Relaxed surfaces of Cu4Ti11S24 (R-3)

Miller indices refer to the conventional cell with roughly a = 11.9 Å, c = 17.5 Å. A slab's termination, or an adsorbate's site, needn't be the most stable one. Unless it was free, the lattice is the bulk crystal's, which may come from another functional.

A (0001) slab (8 Cu, 48 S and 22 Ti atoms), relaxed in r2SCAN with the first 39 atoms held:
78
Lattice="11.9143 0 0 -5.9571 10.318 0 0 0 24.8351" pbc="T T F"
Ti 3.042 1.698 10.156
Ti 8.923 1.785 10.156
Ti 5.907 6.835 10.156
Ti 0 6.879 10.23
Ti 0 0 10.281
Ti 0 3.439 10.255
Cu 5.957 3.439 10.255
Ti -2.979 8.598 10.255
Ti 2.979 8.598 10.255
Ti 6.007 0.044 10.355
Ti 2.992 5.094 10.355
Ti 8.873 5.181 10.355
S 3.975 0.001 11.674
S 9.923 0 11.652
S 0.996 1.725 11.652
S 7.019 1.71 11.672
S -1.988 3.442 11.674
S 3.928 3.384 11.672
S 0.959 5.154 11.654
S 6.924 5.224 11.672
S -1.973 6.91 11.654
S 3.971 6.876 11.674
S -4.962 8.593 11.652
S 1.013 8.572 11.654
Cu 2.979 1.72 13.161
Cu 8.936 1.72 13.161
Cu 5.957 6.879 13.161
S 2.029 0.055 14.65
S 10.852 1.73 14.65
S 1.983 3.438 14.647
S -3.971 6.882 14.647
S 4.99 8.534 14.65
S 1.988 10.316 14.647
S 4.961 1.715 14.67
S 7.949 3.439 14.67
S -1.013 5.186 14.668
S 4.962 5.164 14.67
S 1.973 6.847 14.668
S -0.959 8.603 14.668
Cu -2.937 5.158 7.831
Cu 2.959 5.195 7.831
Cu -0.022 10.283 7.831
S -0.959 1.724 8.847
S 4.935 1.707 8.758
S 1.966 3.415 8.77
S 7.969 3.42 8.758
S -0.924 5.152 8.788
S 4.968 5.191 8.758
S -3.983 6.908 8.77
S 1.957 6.942 8.788
S -1.033 8.542 8.788
S 4.943 8.625 8.847
S -3.984 10.286 8.847
S 2.017 10.313 8.77
Ti -0.029 3.418 16.04
Ti -2.983 8.634 16.04
Ti 3.011 8.584 16.04
Cu 0 0 16.073
Ti 5.957 3.439 16.055
Ti -2.959 5.146 16.071
Ti 2.98 5.182 16.071
Ti 0 6.879 16.098
Ti -0.021 10.308 16.071
Ti 8.975 1.647 16.188
Ti 2.896 1.722 16.188
Ti 6.001 6.949 16.188
S 0.997 5.149 17.442
S -1.996 6.88 17.442
S 1 8.607 17.442
S 6.915 1.713 17.459
S 0.962 1.762 17.457
S -1.979 3.439 17.477
S 3.983 3.473 17.459
S 6.973 5.132 17.459
S 3.968 6.885 17.477
S -4.912 8.604 17.457
S -1.989 10.312 17.477
S 3.951 10.27 17.457

A (2-1-13) slab (12 Cu, 72 S and 33 Ti atoms), relaxed in r2SCAN with the first 39 atoms held:
117
Lattice="9.0046 0 0 1.1225 19.0715 0 0 0 25.7887" pbc="T T F"
S 7.534 3.113 11.55
S 6.201 6.288 11.537
S 4.897 9.527 11.51
S 3.573 12.64 11.54
S 9.954 18.998 11.536
S 2.278 15.794 11.562
Ti 3.162 18.03 11.745
Ti 7.02 8.554 11.798
Ti 0.838 2.136 11.923
Cu 3.929 5.345 11.86
Ti 8.431 5.345 11.86
Ti 4.49 14.881 11.86
Ti 5.818 11.732 11.976
S 2.96 1.164 12.211
S 1.656 4.403 12.183
S 9.329 7.577 12.171
S 8.031 10.764 12.184
S 6.703 13.968 12.159
S 5.407 17.122 12.181
S 6.216 0.703 13.636
S 4.899 3.891 13.636
S 3.618 7.007 13.601
S 0.937 13.441 13.647
S 8.672 16.614 13.609
S 2.213 10.229 13.668
Ti 7.101 2.935 13.922
Cu 4.49 9.299 13.94
Cu 8.992 9.299 13.94
Ti 3.096 12.396 13.904
Cu 5.051 18.834 13.94
Ti 9.554 18.834 13.94
Ti 5.885 6.201 13.977
Ti 1.879 15.663 13.958
S 8.044 5.156 14.233
S 6.767 8.368 14.213
S 4.081 14.707 14.245
S 2.764 17.894 14.245
S 0.308 1.983 14.271
S 5.362 11.59 14.279
S 4.076 1.816 6.975
S 2.522 4.813 7.43
S 5.485 6.075 7.431
S 1.251 7.948 7.417
S 8.946 11.194 7.431
S 6.315 17.497 7.424
S 7.697 14.368 7.466
S 1.616 15.569 7.664
S 4.232 9.279 7.847
S 9.282 18.835 7.822
Ti 5.963 0.741 7.929
Ti 4.856 3.887 7.901
S 6.982 2.873 8.044
Ti 3.441 7.023 7.962
Ti 2.064 10.148 7.994
S 2.982 12.336 7.96
Ti 8.499 16.641 8.043
Ti 0.857 13.341 8.073
Cu 3.598 1.771 9.217
S 7.531 8.712 9.416
S 4.922 15.008 9.416
Cu 2.931 16.135 9.366
S 3.573 18.277 9.433
S 1.229 2.288 9.499
S 8.84 5.523 9.468
S 6.254 11.893 9.454
Cu 8.061 1.437 9.603
Cu 4.168 10.863 9.614
Ti 2.055 4.446 9.68
Ti 5.721 17.362 9.74
Ti 0.666 7.689 9.811
Ti 8.396 10.894 9.793
Ti 7.078 14.126 9.777
S 5.46 0.512 10.133
S 4.348 3.764 10.143
S 2.983 6.845 10.186
S 1.637 9.976 10.229
S 8.019 16.404 10.23
S 9.338 13.17 10.26
S 6.046 17.409 15.548
S 3.522 1.47 15.64
S 2.261 4.658 15.591
S 0.941 7.805 15.619
S 8.613 11.04 15.611
S 7.335 14.232 15.578
Ti 3.272 6.913 15.944
Ti 4.525 3.678 16.009
Ti 9.585 13.309 15.998
Ti 8.193 16.515 16.008
Ti 1.937 10.062 16.104
Cu 4.902 13.302 16.149
Ti 5.779 0.484 16.168
S 6.67 2.767 16.336
S 5.437 5.918 16.382
S 4.055 9.153 16.388
S 2.753 12.321 16.361
S 1.48 15.468 16.368
S 9.155 18.716 16.389
Cu 5.725 7.973 17.176
Cu 1.851 17.506 17.195
Ti 1.78 4.469 17.804
Ti 8.134 10.917 17.822
Ti 6.901 14.064 17.835
Ti 3.008 1.332 17.886
Ti 0.513 7.567 17.863
S 5.995 11.859 17.898
S 4.779 14.936 17.911
S 8.674 5.456 18.029
Cu 5.586 17.147 17.954
S 0.957 2.292 18.125
S 5.213 0.294 18.416
S 3.973 3.503 18.372
S 2.678 6.665 18.378
S 7.42 8.67 18.353
S 1.311 9.865 18.396
S 9.065 13.024 18.396
S 7.723 16.232 18.371
S 3.539 18.155 18.39

A (10-14) slab (12 Cu, 72 S and 33 Ti atoms), relaxed in r2SCAN with the first 58 atoms held:
117
Lattice="11.9143 0 0 0 14.9343 0 0 0 29.3709" pbc="T T F"
S 1.987 8.245 12.001
S 7.93 8.206 11.996
S 3.928 0.752 12.089
S 9.926 0.804 12.064
Ti 0 4.532 12.057
Ti 5.907 4.52 12.143
Ti 2.992 2.839 12.637
Ti 8.873 2.919 12.603
S 4.944 6.675 12.642
S 10.919 6.654 12.649
S 7.019 14.144 12.74
S 0.996 14.165 12.753
S 1.991 5.065 13.321
S 7.94 5.073 13.341
Ti 0 1.354 13.372
Cu 5.957 1.354 13.372
Cu 0 8.821 13.372
S 3.975 12.568 13.403
S 9.923 12.576 13.424
S 4.895 3.498 14.004
S 10.918 3.477 13.991
S 0.996 10.987 14.095
S 6.971 10.967 14.102
Ti 3.042 14.723 14.141
Ti 8.923 14.803 14.108
Ti 6.007 13.121 14.601
S 1.988 1.904 14.68
S 7.986 1.955 14.655
S 3.984 9.436 14.748
S 9.928 9.396 14.743
Ti 0 13.11 14.687
S 10.955 0.318 15.327
S 4.99 0.261 15.371
Cu 2.979 4.068 15.379
Cu 8.936 4.068 15.379
S 6.917 7.819 15.431
S 0.967 7.876 15.388
Ti 2.979 11.535 15.379
Ti 8.936 11.535 15.379
S 1.973 13.635 16.01
S 7.944 13.675 16.016
S 3.969 6.233 16.079
S 9.885 6.181 16.103
Ti 5.957 9.961 16.072
Ti 11.864 9.95 16.158
Ti 2.915 8.348 16.617
Ti 8.949 8.268 16.651
S 4.962 12.083 16.664
S 10.901 12.104 16.657
S 1.062 4.639 16.755
S 6.953 4.66 16.767
S 7.949 10.495 17.335
S 3.966 3.071 17.438
S 9.932 3.063 17.418
Cu 0 6.783 17.387
Ti 5.957 6.783 17.387
S 1.983 10.502 17.356
Cu 5.957 14.25 17.387
S 6.852 11.998 7.447
Cu 8.098 10.098 7.487
S 3.977 10.188 7.917
S 10.154 10.63 8.217
S 1.069 8.457 8.648
S 7.027 8.516 8.603
Ti 8.663 12.289 8.858
Ti 5.89 10.475 9.036
S 3.971 7.055 9.428
S 9.927 7.176 9.397
S 9.426 14.251 9.361
Cu 0.129 10.274 9.601
Ti 2.87 9.484 9.852
S 1.006 5.496 10.09
S 6.956 5.531 10.121
Ti 9.087 9.24 10.151
S 1.887 11.525 10.274
Ti 0.106 7.694 10.607
S 9.944 4.015 10.736
Ti 5.876 7.562 10.685
S 7.787 11.312 10.725
S 3.98 3.943 10.762
S 4.95 9.841 11.11
Ti 2.975 6.074 11.314
S 0.95 2.376 11.425
S 6.929 2.455 11.43
Ti 8.947 6.129 11.364
Cu 8.766 13.467 11.368
S 10.907 9.761 11.477
Cu 1.963 12.131 12.378
S 7.005 1.524 18.008
S 4.966 8.88 17.987
Ti 9.027 5.258 18.146
Ti 2.981 5.353 18.14
S 10.926 8.969 18.073
S 0.976 1.357 18.18
Ti 0.151 3.567 18.503
Ti 5.853 3.668 18.64
S 9.971 0.073 18.676
S 2.044 7.35 18.661
S 7.915 7.327 18.779
S 4.126 14.677 18.86
Cu 8.93 9.321 18.966
Ti 8.917 2.226 19.376
S 5.003 5.735 19.397
S 10.932 5.742 19.404
Ti 3.003 1.738 19.468
S 7.025 13.233 19.65
Ti 6.062 0.521 19.836
S 2.052 4.067 20.032
S 7.921 4.185 20.049
Ti 11.851 0.58 20.262
Ti 8.943 14.167 20.479
S 4.985 2.466 20.665
S 10.853 2.561 20.88
Cu 0.043 4.484 20.893
S 1.954 0.769 21.292
S 7.911 1.056 21.355
S 10.898 13.809 21.591

A (3-2-12) slab (12 Cu, 72 S and 33 Ti atoms), relaxed in r2SCAN with the first 39 atoms held:
117
Lattice="13.5048 0 0 -1.4969 14.859 0 0 0 24.8319" pbc="T T F"
Cu 7.501 2.124 10.93
S 11.405 8.243 10.91
S 4.677 8.298 10.947
Cu 0 9.553 10.93
Ti 6.752 9.553 10.93
S 8.828 10.808 10.912
S 2.1 10.863 10.949
S 5.533 11.58 11.536
Ti 0.757 12.812 11.519
Ti 7.553 12.918 11.505
S 2.954 14.076 11.497
S 9.725 14.076 11.511
S 12.258 11.583 11.601
S 7.939 0.044 12.102
Ti 3.27 1.232 12.126
S 5.329 2.499 12.091
S 12.094 2.524 12.088
S 1.167 0.009 12.161
Ti 10.065 1.226 12.217
S 2.061 3.263 12.703
S 8.779 3.262 12.726
Ti 4.125 4.512 12.709
Ti 10.877 4.512 12.709
S -0.529 5.761 12.693
S 6.188 5.761 12.716
Cu 3.376 11.941 12.709
Cu 10.129 11.941 12.709
Ti 11.69 7.797 13.202
S 2.92 6.524 13.327
S 9.66 6.499 13.331
Ti 4.979 7.792 13.292
S 0.31 8.979 13.317
S 7.082 9.015 13.257
S 7.999 12.3 13.817
S 3.799 9.806 13.922
S 10.532 9.806 13.907
Ti -0.801 10.965 13.914
Ti 5.996 11.071 13.899
S 1.22 12.303 13.882
S 1.462 6.301 6.668
S 8.443 6.041 7.089
S 4.831 3.637 7.236
S 11.53 3.621 7.208
S 9.366 9.43 7.504
Ti -0.316 5.169 7.57
Cu 6.538 4.993 7.803
S 2.896 9.347 7.849
S -0.2 10.25 7.764
S 3.283 12.794 7.853
Cu 10.396 5.434 7.96
S 5.427 6.972 8.049
Ti 0.923 8.161 7.999
S 12.051 7.054 8.082
Ti 7.669 7.957 8.142
S 10.307 12.719 8.054
S 6.411 10.089 8.633
Cu -1.186 12.029 8.575
Ti 8.53 11.213 8.682
Ti 1.732 11.32 8.677
S 6.176 0.935 9.048
S 12.854 0.967 9.049
S 7.33 13.315 9.122
Cu 3.432 7.567 9.196
Ti 5.03 3.025 9.323
S 0.44 13.399 9.258
Ti 9.447 14.545 9.288
Ti 2.762 14.596 9.259
S 9.676 1.709 9.637
Ti 11.742 2.874 9.598
S 0.277 4.36 9.609
S 2.967 1.677 9.693
S 7.104 4.203 9.867
S 1.193 7.579 10.194
S 3.772 5.017 10.349
Ti 5.859 6.153 10.335
S 10.481 5.004 10.388
Ti 12.508 6.28 10.436
S 7.99 7.513 10.366
S 10.479 0.81 14.429
Ti 0.143 14.344 14.36
S 3.635 0.709 14.481
S 4.492 12.965 14.485
S 11.376 13.073 14.457
Cu 6.509 14.008 14.716
S 0.313 1.446 15.045
S 7.141 1.397 15.009
S 11.205 4.078 15.129
Ti 9.149 2.811 15.217
Ti 2.321 2.959 15.193
S 4.413 4.045 15.181
Cu 0.656 7.79 15.227
Ti 3.192 6.096 15.532
Ti 9.883 6.051 15.548
S 5.292 7.3 15.685
S 1.212 4.829 15.757
S 8.025 4.766 15.791
S 12.023 7.311 15.761
Ti 4.06 9.337 16.127
Ti 10.705 9.327 16.167
S 6.179 10.504 16.247
S -0.634 10.55 16.333
Ti 11.566 12.525 16.649
Cu 10.362 0.362 16.716
S 9.012 7.91 16.707
Ti 4.865 12.509 16.677
S 2.25 7.865 16.762
S 0.364 13.626 16.806
Cu 3.552 0.37 16.872
S 7.139 13.527 16.946
Ti 0.749 0.718 17.124
Ti 7.544 0.653 17.058
S 9.787 11.234 17.165
S 3.164 11.124 17.316
S 9.23 2.131 17.573
S 2.428 2.204 17.59
S 4.016 14.543 17.731
S 10.772 14.561 17.782
